Relaxed structures: P-3m1 Mg3Sb2(10-11) on P-3m1 La2O2S(0001)

3 cells of Mg3Sb2(10-11) on 8 of La2O2S(0001), with [01-1-1] along [5-4-10]; the film is strained by +2.4% and −1.6% in the plane and −0.5% along its normal. The learned potential PET-MAD placed the film on the substrate, for up to three pairs of terminations. DFT then relaxed up to 6 Å on each side of the interface, with the rest of the substrate held and the rest of the film rigid, and the same atoms of each slab alone.

The interface (48 La, 63 Mg, 48 O, 24 S and 42 Sb atoms), relaxed in r2SCAN+rVV10:
225
Lattice="-2.0212 10.5025 0 -10.106 -3.5008 0 0 0 57.6" pbc="T T F"
O -10.111 -1.171 7.047
O -6.069 -1.171 7.047
O -8.09 2.33 7.047
O -4.048 2.33 7.047
O -10.111 5.831 7.047
O -6.069 5.831 7.047
O -2.026 5.831 7.047
O -4.048 9.332 7.047
La -8.091 -2.337 7.615
La -10.112 1.164 7.615
La -6.07 1.164 7.615
La -2.027 1.164 7.615
La -8.091 4.665 7.615
La -4.049 4.665 7.615
La -6.07 8.166 7.615
La -2.027 8.166 7.615
S -8.09 0 9.582
S -4.047 0 9.582
S -0.005 0.001 9.582
S -10.111 3.501 9.582
S -6.069 3.501 9.582
S -2.026 3.501 9.582
S -8.09 7.002 9.582
S -4.047 7.002 9.582
La -10.113 -1.17 11.54
La -6.071 -1.17 11.54
La -8.092 2.331 11.54
La -4.049 2.331 11.54
La -10.113 5.832 11.54
La -6.071 5.832 11.54
La -2.028 5.832 11.54
La -4.049 9.332 11.54
O -8.085 -2.334 12.172
O -10.106 1.167 12.172
O -6.064 1.167 12.172
O -2.021 1.167 12.172
O -8.085 4.668 12.172
O -4.042 4.668 12.172
O -6.064 8.169 12.172
O -2.021 8.169 12.172
O -10.106 -1.167 13.952
O -6.064 -1.167 13.952
O -8.085 2.334 13.952
O -4.042 2.334 13.952
O -10.106 5.835 13.952
O -6.064 5.835 13.952
O -2.021 5.835 13.952
O -4.042 9.336 13.952
La -8.085 -2.334 14.586
La -10.106 1.167 14.586
La -6.064 1.167 14.586
La -2.021 1.167 14.586
La -8.085 4.668 14.586
La -4.042 4.668 14.586
La -6.064 8.169 14.586
La -2.021 8.169 14.586
S -8.085 0 16.527
S -4.042 0 16.527
S 0 0 16.527
S -10.106 3.501 16.527
S -6.064 3.501 16.527
S -2.021 3.501 16.527
S -8.085 7.002 16.527
S -4.042 7.002 16.527
La -10.106 -1.167 18.469
La -6.064 -1.167 18.469
La -8.085 2.334 18.469
La -4.042 2.334 18.469
La -10.106 5.835 18.469
La -6.064 5.835 18.469
La -2.021 5.835 18.469
La -4.042 9.336 18.469
O -8.085 -2.334 19.103
O -10.106 1.167 19.103
O -6.064 1.167 19.103
O -2.021 1.167 19.103
O -8.085 4.668 19.103
O -4.042 4.668 19.103
O -6.064 8.169 19.103
O -2.021 8.169 19.103
O -10.106 -1.167 20.883
O -6.064 -1.167 20.883
O -8.085 2.334 20.883
O -4.042 2.334 20.883
O -10.106 5.835 20.883
O -6.064 5.835 20.883
O -2.021 5.835 20.883
O -4.042 9.336 20.883
La -8.086 -2.343 21.526
La -10.104 1.174 21.521
La -6.067 1.166 21.507
La -2.018 1.168 21.518
La -8.087 4.67 21.522
La -4.032 4.673 21.515
La -6.072 8.16 21.516
La -2.023 8.172 21.523
S -4.108 0.009 23.384
S -8.109 6.94 23.448
S -4.042 6.994 23.443
S -8.091 0.04 23.52
S -10.122 3.512 23.51
S -6.02 3.492 23.464
S -1.958 3.558 23.454
S -12.112 6.972 23.466
La -4.199 9.411 25.28
La -6.101 -1.341 25.373
La -10.087 -1.182 25.439
La -3.963 2.323 25.362
La -7.969 2.454 25.387
La -2.089 5.853 25.422
La -10.125 5.801 25.525
La -5.998 5.834 25.505
O -1.948 1.273 25.696
O -6.1 8.122 25.844
O -8.219 -2.439 25.911
O -3.946 4.598 25.893
O -8.063 4.736 25.89
O -5.755 0.836 26.163
O -9.962 1.585 26.238
O -2.462 8.098 26.192
Mg -5.396 0.462 28.078
Mg -9.692 2.113 28.114
Mg -3.013 8.215 28.098
Sb -2.555 0.13 28.69
Sb -6.859 2.742 28.783
Sb -10.46 4.818 28.898
Sb -6.619 -2.011 29.169
Sb -4.559 6.052 29.251
Mg -9.567 -2.804 29.441
Mg -3.684 3.234 29.456
Sb -0.696 3.517 29.511
Mg -7.655 5.508 29.472
Mg -5.904 8.466 30.04
Mg -7.993 0.307 30.136
Mg -1.861 6.07 30.226
Mg -2.432 0.465 31.5
Mg -6.537 2.834 31.59
Mg -10.49 5.129 31.679
Sb -9.778 -2.942 32.299
Sb -3.774 2.89 32.289
Sb -7.738 5.306 32.333
Mg -6.686 -2.237 32.368
Mg -4.723 5.919 32.439
Mg -10.778 0.008 32.548
Sb -7.764 0.604 32.948
Sb -5.727 8.783 32.913
Sb -1.694 6.426 33.001
Mg -5.012 0.687 33.648
Mg -9.054 3.021 33.648
Mg -2.99 8.856 33.648
Mg -9.611 -2.591 35.067
Mg -3.548 3.243 35.067
Mg -7.59 5.577 35.067
Sb -0.79 3.366 35.712
Sb -4.832 5.699 35.712
Sb -8.875 8.033 35.712
Mg -7.852 0.442 36.079
Mg -1.788 6.277 36.079
Mg -5.831 8.61 36.079
Sb -4.813 1.016 36.445
Sb -8.856 3.35 36.445
Sb -2.792 9.185 36.445
Mg -2.057 1.138 37.092
Mg -6.099 3.472 37.092
Mg -10.141 5.806 37.092
Mg -6.656 -2.141 38.511
Mg -10.699 0.193 38.511
Mg -4.635 6.028 38.511
Sb -7.941 0.315 39.157
Sb -1.877 6.15 39.157
Sb -5.919 8.484 39.157
Mg -4.897 0.892 39.523
Mg -8.939 3.226 39.523
Mg -2.875 9.061 39.523
Sb -1.858 1.467 39.889
Sb -5.901 3.801 39.889
Sb -9.943 6.135 39.889
Mg -9.208 -1.912 40.536
Mg -3.144 3.923 40.536
Mg -7.186 6.257 40.536
Mg -7.744 0.644 41.955
Mg -1.68 6.479 41.955
Mg -5.722 8.812 41.955
Sb -4.986 0.766 42.601
Sb -9.028 3.1 42.601
Sb -2.964 8.935 42.601
Mg -1.941 1.343 42.967
Mg -5.984 3.677 42.967
Mg -10.026 6.011 42.967
Sb -9.009 -1.583 43.333
Sb -2.945 4.252 43.333
Sb -6.988 6.585 43.333
Mg -6.252 -1.461 43.981
Mg -10.295 0.873 43.981
Mg -4.231 6.707 43.981
Mg -4.788 1.095 45.4
Mg -8.831 3.429 45.4
Mg -2.767 9.263 45.4
Sb -2.03 1.217 46.045
Sb -6.073 3.551 46.045
Sb -10.115 5.884 46.045
Mg -9.122 -1.761 46.53
Mg -3.058 4.074 46.53
Mg -7.101 6.407 46.53
Sb -6.06 -1.113 46.748
Sb -10.103 1.221 46.748
Sb -4.039 7.056 46.748
Mg -3.292 -0.989 47.457
Mg -7.334 1.345 47.457
Mg -11.377 3.679 47.457
Mg -1.826 1.555 48.835
Mg -5.868 3.889 48.835
Mg -9.91 6.223 48.835
Sb -9.184 -1.852 49.618
Mg -6.18 -1.33 49.603
Mg -10.222 1.003 49.603
Sb -3.12 3.983 49.618
Sb -7.163 6.317 49.618
Mg -4.158 6.838 49.603
Sb -3.152 -0.747 50.296
Sb -7.194 1.587 50.296
Sb -11.237 3.92 50.296
Mg -4.429 1.71 50.626
Mg -8.472 4.044 50.626
Mg -2.408 9.879 50.626

The strained slab of P-3m1 Mg3Sb2(10-11) alone (63 Mg and 42 Sb atoms), relaxed in r2SCAN+rVV10:
105
Lattice="-2.0212 10.5025 0 -10.106 -3.5008 0 0 0 35.84" pbc="T T F"
Mg -5.352 0.112 6.799
Mg -9.394 2.446 6.801
Mg -3.331 8.281 6.799
Sb -2.591 0.226 7.128
Sb -6.633 2.559 7.129
Sb -10.677 4.894 7.128
Mg -9.658 -2.689 7.833
Sb -6.658 -2.155 7.795
Sb -10.701 0.179 7.796
Mg -3.595 3.146 7.833
Mg -7.636 5.481 7.832
Sb -4.637 6.014 7.796
Mg -7.962 0.256 8.602
Mg -1.899 6.091 8.602
Mg -5.941 8.425 8.601
Mg -2.449 0.468 9.966
Mg -6.491 2.802 9.966
Mg -10.534 5.136 9.966
Sb -9.797 -2.922 10.686
Sb -3.733 2.913 10.686
Sb -7.776 5.247 10.685
Mg -6.722 -2.268 10.895
Mg -10.764 0.067 10.895
Mg -4.701 5.903 10.896
Sb -7.751 0.616 11.392
Sb -1.687 6.451 11.392
Sb -5.729 8.785 11.392
Mg -5.004 0.705 12.032
Mg -9.046 3.039 12.032
Mg -2.982 8.873 12.032
Mg -9.603 -2.574 13.451
Mg -3.54 3.261 13.451
Mg -7.582 5.595 13.451
Sb -0.782 3.383 14.097
Sb -4.824 5.717 14.097
Sb -8.866 8.051 14.097
Mg -7.843 0.459 14.463
Mg -1.78 6.294 14.463
Mg -5.822 8.628 14.463
Sb -4.805 1.034 14.829
Sb -8.848 3.368 14.829
Sb -2.784 9.202 14.829
Mg -2.048 1.155 15.477
Mg -6.091 3.489 15.477
Mg -10.133 5.823 15.477
Mg -6.648 -2.123 16.895
Mg -10.691 0.211 16.895
Mg -4.627 6.045 16.895
Sb -7.932 0.333 17.541
Sb -1.869 6.168 17.541
Sb -5.911 8.501 17.541
Mg -4.888 0.91 17.908
Mg -8.931 3.244 17.908
Mg -2.867 9.078 17.908
Sb -1.85 1.484 18.274
Sb -5.892 3.818 18.274
Sb -9.935 6.152 18.274
Mg -9.199 -1.895 18.921
Mg -3.136 3.94 18.921
Mg -7.178 6.274 18.921
Mg -7.735 0.661 20.34
Mg -1.672 6.496 20.34
Mg -5.714 8.83 20.34
Sb -4.977 0.783 20.985
Sb -9.02 3.117 20.985
Sb -2.956 8.952 20.985
Mg -1.933 1.361 21.352
Mg -5.976 3.694 21.352
Mg -10.018 6.028 21.352
Sb -9.001 -1.566 21.718
Sb -2.937 4.269 21.718
Sb -6.98 6.603 21.718
Mg -6.244 -1.444 22.365
Mg -10.287 0.89 22.365
Mg -4.223 6.725 22.365
Mg -4.78 1.112 23.784
Mg -8.823 3.446 23.784
Mg -2.759 9.28 23.784
Sb -2.022 1.234 24.43
Sb -6.064 3.568 24.43
Sb -10.107 5.902 24.43
Mg -9.114 -1.744 24.914
Mg -3.05 4.091 24.914
Mg -7.092 6.425 24.914
Sb -6.052 -1.096 25.132
Sb -10.095 1.238 25.132
Sb -4.031 7.073 25.132
Mg -3.284 -0.971 25.841
Mg -7.326 1.362 25.841
Mg -11.369 3.696 25.841
Mg -1.817 1.572 27.219
Mg -5.86 3.906 27.219
Mg -9.902 6.24 27.219
Sb -9.176 -1.834 28.002
Mg -6.171 -1.313 27.988
Mg -10.214 1.021 27.988
Sb -3.112 4 28.002
Sb -7.154 6.334 28.002
Mg -4.15 6.856 27.988
Sb -3.144 -0.73 28.68
Sb -7.186 1.604 28.68
Sb -11.229 3.938 28.68
Mg -4.421 1.728 29.011
Mg -8.464 4.062 29.011
Mg -2.4 9.896 29.011
